Relaxed structures: P4/mmm CoPt(100) on Pnma Cr3C2(001)

3 cells of CoPt(100) on 2 of Cr3C2(001), with [010] along [010]; the film is strained by +4.4% and −2.4% in the plane and −1.1% along its normal. The learned potential PET-MAD placed the film on the substrate, for up to three pairs of terminations. DFT then relaxed up to 6 Å on each side of the interface, with the rest of the substrate held and the rest of the film rigid, and the same atoms of each slab alone.

The interface (16 C, 15 Co, 24 Cr and 15 Pt atoms), relaxed in r2SCAN+rVV10:
70
Lattice="2.7898 0 0 0 10.8641 0 0 0 38.4" pbc="T T F"
C 2.088 3.154 7.524
C 2.088 8.586 7.524
Cr 0.694 1.8 7.685
Cr 0.694 7.232 7.685
Cr 0.695 4.395 8.066
Cr 0.695 9.827 8.066
C 2.09 0.463 8.254
C 2.09 5.895 8.254
Cr 2.092 2.804 9.613
Cr 2.092 8.236 9.613
Cr 0.694 0.763 9.829
Cr 0.694 6.195 9.829
C 0.697 4.19 10.058
C 0.697 9.622 10.058
C 2.091 1.323 11.191
C 2.091 6.755 11.191
Cr 2.09 4.733 11.412
Cr 2.09 10.165 11.412
Cr 0.695 2.659 11.79
Cr 0.695 8.091 11.79
C 0.696 10.395 12.937
C 0.697 4.805 13.004
Cr 2.092 6.348 13.237
Cr 2.092 1.046 13.256
Cr 2.092 3.645 13.845
Cr 2.091 9.253 13.753
C 0.696 7.696 13.853
C 0.698 2.118 14.197
Cr 0.7 5.252 15.216
Cr 0.697 10.842 15.261
Cr 2.093 7.472 15.416
Cr 2.094 2.005 15.738
C 2.089 9.49 15.837
C 2.096 4.016 15.994
C 0.701 6.802 16.592
C 0.702 1.355 17.031
Cr 0.695 8.756 16.983
Cr 0.703 3.495 17.418
Cr 2.099 5.717 17.377
Cr 2.098 0.031 17.579
Co 0.722 1.524 19.003
Co 0.744 8.958 19.163
Co 0.721 5.239 19.269
Pt 2.118 3.344 20.162
Pt 2.127 7.114 20.221
Pt 2.133 10.721 20.315
Co 0.662 1.644 21.671
Co 0.678 5.236 21.656
Co 0.669 8.883 21.697
Pt 2.012 3.444 22.942
Pt 2.003 7.052 22.953
Pt 2.007 10.695 22.988
Co 0.597 1.632 24.321
Co 0.597 5.253 24.321
Co 0.597 8.875 24.321
Pt 1.992 3.443 25.642
Pt 1.992 7.064 25.642
Pt 1.992 10.685 25.642
Co 0.597 1.632 26.963
Co 0.597 5.253 26.963
Co 0.597 8.875 26.963
Pt 1.992 3.443 28.285
Pt 1.992 7.064 28.285
Pt 1.992 10.685 28.285
Co 0.597 1.632 29.606
Co 0.597 5.253 29.606
Co 0.597 8.875 29.606
Pt 1.992 3.443 30.927
Pt 1.992 7.064 30.927
Pt 1.992 10.685 30.927

The strained slab of P4/mmm CoPt(100) alone (15 Co and 15 Pt atoms), relaxed in r2SCAN+rVV10:
30
Lattice="2.7898 0 0 0 10.8641 0 0 0 25.6" pbc="T T F"
Co 0.686 1.648 7.011
Co 0.686 5.269 7.011
Co 0.686 8.89 7.011
Pt 2.062 3.458 8.058
Pt 2.062 7.08 8.058
Pt 2.062 10.701 8.058
Co 0.67 1.648 9.475
Co 0.67 5.269 9.475
Co 0.67 8.89 9.475
Pt 2.058 3.458 10.795
Pt 2.058 7.08 10.795
Pt 2.058 10.701 10.795
Co 0.692 1.648 12.139
Co 0.692 5.269 12.139
Co 0.692 8.891 12.139
Pt 2.087 3.458 13.461
Pt 2.087 7.08 13.461
Pt 2.087 10.701 13.461
Co 0.692 1.648 14.782
Co 0.692 5.269 14.782
Co 0.692 8.891 14.782
Pt 2.087 3.458 16.103
Pt 2.087 7.08 16.103
Pt 2.087 10.701 16.103
Co 0.692 1.648 17.425
Co 0.692 5.269 17.425
Co 0.692 8.891 17.425
Pt 2.087 3.458 18.746
Pt 2.087 7.08 18.746
Pt 2.087 10.701 18.746

The interface (16 C, 15 Co, 24 Cr and 15 Pt atoms), relaxed in r2SCAN+rVV10:
70
Lattice="2.7898 0 0 0 10.8641 0 0 0 38.4" pbc="T T F"
C 2.088 3.154 7.411
C 2.088 8.586 7.411
Cr 0.694 1.8 7.572
Cr 0.694 7.232 7.572
Cr 0.695 4.395 7.954
Cr 0.695 9.827 7.954
C 2.09 0.463 8.142
C 2.09 5.895 8.142
Cr 2.092 2.804 9.5
Cr 2.092 8.236 9.5
Cr 0.694 0.763 9.716
Cr 0.694 6.195 9.716
C 0.697 4.19 9.945
C 0.697 9.622 9.945
C 2.091 1.323 11.078
C 2.091 6.755 11.078
Cr 2.09 4.733 11.299
Cr 2.09 10.165 11.299
Cr 0.695 2.659 11.677
Cr 0.695 8.091 11.677
C 0.694 4.967 12.827
C 0.694 10.203 12.87
Cr 2.088 0.892 13.1
Cr 2.089 6.494 13.118
C 0.694 2.254 13.709
Cr 2.089 3.837 13.653
Cr 2.088 9.062 13.734
C 0.694 7.518 14.098
Cr 0.692 10.678 15.041
Cr 0.692 5.36 15.199
Cr 2.086 2.037 15.274
Cr 2.088 7.423 15.637
C 2.086 4.036 15.814
C 2.086 9.435 15.848
C 0.691 1.339 16.442
Cr 0.691 3.247 16.889
C 0.694 6.854 16.974
Cr 2.085 0.242 17.187
Cr 0.692 8.985 17.276
Cr 2.088 5.492 17.538
Pt 0.704 3.71 19.199
Pt 0.709 7.186 19.152
Pt 0.682 10.799 19.253
Co 2.09 1.802 20.521
Co 2.096 5.415 20.6
Co 2.095 8.989 20.561
Pt 0.71 3.564 21.883
Pt 0.694 7.209 21.85
Pt 0.705 10.837 21.884
Co 2.092 1.77 23.199
Co 2.1 5.394 23.194
Co 2.101 9.017 23.192
Pt 0.704 3.584 24.553
Pt 0.704 7.205 24.553
Pt 0.704 10.826 24.553
Co 2.098 1.773 25.874
Co 2.098 5.394 25.874
Co 2.098 9.016 25.874
Pt 0.704 3.584 27.196
Pt 0.704 7.205 27.196
Pt 0.704 10.826 27.196
Co 2.098 1.773 28.517
Co 2.098 5.394 28.517
Co 2.098 9.016 28.517
Pt 0.704 3.584 29.838
Pt 0.704 7.205 29.838
Pt 0.704 10.826 29.838
Co 2.098 1.773 31.16
Co 2.098 5.394 31.16
Co 2.098 9.016 31.16

The strained slab of P4/mmm CoPt(100) alone (15 Co and 15 Pt atoms), relaxed in r2SCAN+rVV10:
30
Lattice="2.7898 0 0 0 10.8641 0 0 0 25.6" pbc="T T F"
Pt 0.694 3.574 6.85
Pt 0.694 7.196 6.85
Pt 0.694 10.817 6.85
Co 2.089 1.764 8.123
Co 2.089 5.385 8.123
Co 2.089 9.006 8.123
Pt 0.694 3.574 9.485
Pt 0.694 7.196 9.485
Pt 0.694 10.817 9.485
Co 2.089 1.764 10.838
Co 2.089 5.385 10.838
Co 2.089 9.006 10.838
Pt 0.694 3.574 12.139
Pt 0.694 7.196 12.139
Pt 0.694 10.817 12.139
Co 2.089 1.764 13.461
Co 2.089 5.385 13.461
Co 2.089 9.006 13.461
Pt 0.694 3.574 14.782
Pt 0.694 7.196 14.782
Pt 0.694 10.817 14.782
Co 2.089 1.764 16.103
Co 2.089 5.385 16.103
Co 2.089 9.006 16.103
Pt 0.694 3.574 17.425
Pt 0.694 7.196 17.425
Pt 0.694 10.817 17.425
Co 2.089 1.764 18.746
Co 2.089 5.385 18.746
Co 2.089 9.006 18.746
